Relaxed structures: Fm-3m CaO(100) on P-6m2 InSe(0001)

6 cells of CaO(100) on 5 of InSe(0001), with [01-1] along [1-100]; the film is strained by +2.9% and −1.0% in the plane and −0.2% along its normal. The learned potential PET-MAD placed the film on the substrate, for up to three pairs of terminations. DFT then relaxed up to 6 Å on each side of the interface, with the rest of the substrate held and the rest of the film rigid, and the same atoms of each slab alone.

The interface (48 Ca, 40 In, 48 O and 40 Se atoms), relaxed in r2SCAN+rVV10:
176
Lattice="0 6.9732 0 -10.0649 -3.4866 0 0 0 64" pbc="T T F"
Se -10.06 -3.48 6.763
Se -8.047 0.007 6.763
Se -4.021 0.007 6.763
Se -6.034 3.493 6.763
Se -2.008 3.493 6.763
In -10.06 -1.156 8.034
In -6.034 -1.156 8.034
In -8.047 2.331 8.034
In -4.021 2.331 8.034
In -2.008 5.817 8.034
In -6.039 -1.162 10.824
In -8.052 2.324 10.824
In -4.026 2.324 10.824
In 0 2.324 10.824
In -2.013 5.811 10.824
Se -8.052 0 12.091
Se -4.026 0 12.091
Se 0 0 12.091
Se -6.039 3.487 12.091
Se -2.013 3.487 12.091
Se -8.052 -2.324 15.213
Se -6.039 1.162 15.213
Se -2.013 1.162 15.213
Se -4.026 4.649 15.213
Se 0 4.649 15.213
In -8.052 0 16.481
In -4.026 0 16.481
In 0 0 16.481
In -6.039 3.487 16.481
In -2.013 3.487 16.481
In -8.052 0 19.269
In -4.026 0 19.269
In 0 0 19.269
In -6.039 3.487 19.269
In -2.013 3.487 19.269
Se -8.052 -2.324 20.537
Se -6.039 1.162 20.537
Se -2.013 1.162 20.537
Se -4.026 4.649 20.537
Se 0 4.649 20.537
Se -8.052 0 23.659
Se -4.026 0 23.659
Se 0 0 23.659
Se -6.039 3.487 23.659
Se -2.013 3.487 23.659
In -6.039 -1.162 24.926
In -8.052 2.324 24.926
In -4.026 2.324 24.926
In 0 2.324 24.926
In -2.013 5.811 24.926
In -6.039 -1.162 27.714
In -8.052 2.324 27.714
In -4.026 2.324 27.714
In 0 2.324 27.714
In -2.013 5.811 27.714
Se -8.052 0 28.982
Se -4.026 0 28.982
Se 0 0 28.982
Se -6.039 3.487 28.982
Se -2.013 3.487 28.982
Se -8.052 -2.324 32.104
Se -6.039 1.162 32.104
Se -2.013 1.162 32.104
Se -4.026 4.649 32.104
Se 0 4.649 32.104
In -8.052 0.001 33.369
In -4.026 0.002 33.368
In 0.001 0.001 33.369
In -6.038 3.486 33.372
In -2.013 3.486 33.372
In -8.024 -0.031 36.162
In -4.021 -0.024 36.164
In -6.053 3.447 36.161
In -1.997 3.447 36.161
In -0.022 6.943 36.162
Se -8.061 -2.35 37.42
Se -10.051 1.135 37.415
Se -4.024 4.618 37.395
Se -6.029 1.143 37.454
Se -2.016 1.145 37.458
Ca -7.331 -2.274 40.572
O -9.008 -0.532 40.599
O -5.653 -0.534 40.6
O -2.3 -0.535 40.601
Ca -7.333 1.213 40.568
Ca -3.977 1.213 40.566
Ca -0.622 1.213 40.567
O -9.011 2.954 40.599
O -5.655 2.956 40.599
O -2.299 2.956 40.599
Ca -3.977 4.698 40.576
Ca -0.623 4.699 40.573
O -7.332 -2.275 42.917
Ca -9.009 -0.532 42.924
Ca -5.654 -0.531 42.924
Ca -2.299 -0.531 42.924
O -7.332 1.212 42.913
O -3.977 1.212 42.91
O -0.622 1.212 42.912
Ca -9.01 2.955 42.924
Ca -5.655 2.955 42.924
Ca -2.299 2.955 42.924
O -3.977 4.698 42.921
O -0.622 4.698 42.918
Ca -7.332 -2.275 45.3
O -9.009 -0.532 45.3
O -5.655 -0.532 45.3
O -2.3 -0.532 45.3
Ca -7.332 1.212 45.3
Ca -3.977 1.212 45.3
Ca -0.622 1.212 45.3
O -9.009 2.955 45.3
O -5.655 2.955 45.3
O -2.3 2.955 45.3
Ca -3.977 4.698 45.3
Ca -0.622 4.698 45.3
O -7.332 -2.275 47.691
Ca -9.009 -0.532 47.691
Ca -5.655 -0.532 47.691
Ca -2.3 -0.532 47.691
O -7.332 1.212 47.691
O -3.977 1.212 47.691
O -0.622 1.212 47.691
Ca -9.009 2.955 47.691
Ca -5.655 2.955 47.691
Ca -2.3 2.955 47.691
O -3.977 4.698 47.691
O -0.622 4.698 47.691
Ca -7.332 -2.275 50.081
O -9.009 -0.532 50.081
O -5.655 -0.532 50.081
O -2.3 -0.532 50.081
Ca -7.332 1.212 50.081
Ca -3.977 1.212 50.081
Ca -0.622 1.212 50.081
O -9.009 2.955 50.081
O -5.655 2.955 50.081
O -2.3 2.955 50.081
Ca -3.977 4.698 50.081
Ca -0.622 4.698 50.081
O -7.332 -2.275 52.472
Ca -9.009 -0.532 52.472
Ca -5.655 -0.532 52.472
Ca -2.3 -0.532 52.472
O -7.332 1.212 52.472
O -3.977 1.212 52.472
O -0.622 1.212 52.472
Ca -9.009 2.955 52.472
Ca -5.655 2.955 52.472
Ca -2.3 2.955 52.472
O -3.977 4.698 52.472
O -0.622 4.698 52.472
O -9.011 -0.532 54.844
O -5.656 -0.532 54.844
O -2.301 -0.532 54.844
O -9.011 2.954 54.844
O -5.656 2.954 54.844
O -2.301 2.954 54.844
Ca -7.331 -2.275 54.853
Ca -7.331 1.211 54.853
Ca -3.975 1.211 54.853
Ca -0.621 1.211 54.853
Ca -3.975 4.698 54.853
Ca -0.621 4.698 54.853
O -7.333 -2.278 57.176
Ca -9.009 -0.534 57.204
Ca -5.654 -0.534 57.204
Ca -2.299 -0.534 57.204
O -7.333 1.208 57.176
O -3.978 1.208 57.176
O -0.623 1.208 57.176
Ca -9.009 2.952 57.204
Ca -5.654 2.952 57.204
Ca -2.299 2.952 57.204
O -3.978 4.695 57.176
O -0.623 4.695 57.176

The strained slab of Fm-3m CaO(100) alone (48 Ca and 48 O atoms), relaxed in r2SCAN+rVV10:
96
Lattice="0 6.9732 0 -10.0649 -3.4866 0 0 0 30.24" pbc="T T F"
Ca -7.331 -2.276 6.812
O -9.009 -0.533 6.831
O -5.654 -0.533 6.831
O -2.299 -0.533 6.831
Ca -7.331 1.21 6.812
Ca -3.975 1.21 6.812
Ca -0.621 1.21 6.812
O -9.009 2.954 6.831
O -5.654 2.954 6.831
O -2.299 2.954 6.831
Ca -3.975 4.697 6.812
Ca -0.621 4.697 6.812
O -7.331 -2.276 9.148
O -7.331 1.211 9.148
O -3.976 1.211 9.148
O -0.621 1.211 9.148
O -3.976 4.697 9.148
O -0.621 4.697 9.148
Ca -9.008 -0.533 9.158
Ca -5.653 -0.533 9.158
Ca -2.298 -0.533 9.158
Ca -9.008 2.954 9.158
Ca -5.653 2.954 9.158
Ca -2.298 2.954 9.158
Ca -7.331 -2.275 11.534
O -9.008 -0.532 11.534
O -5.653 -0.532 11.534
O -2.298 -0.532 11.534
Ca -7.331 1.211 11.534
Ca -3.976 1.211 11.534
Ca -0.621 1.211 11.534
O -9.008 2.955 11.534
O -5.653 2.955 11.534
O -2.298 2.955 11.534
Ca -3.976 4.698 11.534
Ca -0.621 4.698 11.534
O -7.331 -2.275 13.925
Ca -9.008 -0.532 13.925
Ca -5.653 -0.532 13.925
Ca -2.298 -0.532 13.925
O -7.331 1.211 13.925
O -3.976 1.211 13.925
O -0.621 1.211 13.925
Ca -9.008 2.955 13.925
Ca -5.653 2.955 13.925
Ca -2.298 2.955 13.925
O -3.976 4.698 13.925
O -0.621 4.698 13.925
Ca -7.331 -2.275 16.316
O -9.008 -0.532 16.316
O -5.653 -0.532 16.316
O -2.298 -0.532 16.316
Ca -7.331 1.211 16.316
Ca -3.976 1.211 16.316
Ca -0.621 1.211 16.316
O -9.008 2.955 16.316
O -5.653 2.955 16.316
O -2.298 2.955 16.316
Ca -3.976 4.698 16.316
Ca -0.621 4.698 16.316
O -7.331 -2.275 18.707
Ca -9.008 -0.532 18.707
Ca -5.653 -0.532 18.707
Ca -2.298 -0.532 18.707
O -7.331 1.211 18.707
O -3.976 1.211 18.707
O -0.621 1.211 18.707
Ca -9.008 2.955 18.707
Ca -5.653 2.955 18.707
Ca -2.298 2.955 18.707
O -3.976 4.698 18.707
O -0.621 4.698 18.707
Ca -7.329 -2.276 21.088
O -9.01 -0.533 21.079
O -5.655 -0.533 21.079
O -2.3 -0.533 21.079
Ca -7.329 1.211 21.088
Ca -3.974 1.211 21.088
Ca -0.619 1.211 21.088
O -9.01 2.954 21.079
O -5.655 2.954 21.079
O -2.3 2.954 21.079
Ca -3.974 4.697 21.088
Ca -0.619 4.697 21.088
O -7.332 -2.279 23.41
Ca -9.007 -0.535 23.439
Ca -5.652 -0.535 23.439
Ca -2.297 -0.535 23.439
O -7.332 1.208 23.41
O -3.977 1.208 23.41
O -0.622 1.208 23.41
Ca -9.007 2.952 23.439
Ca -5.652 2.952 23.439
Ca -2.297 2.952 23.439
O -3.977 4.695 23.41
O -0.622 4.695 23.41
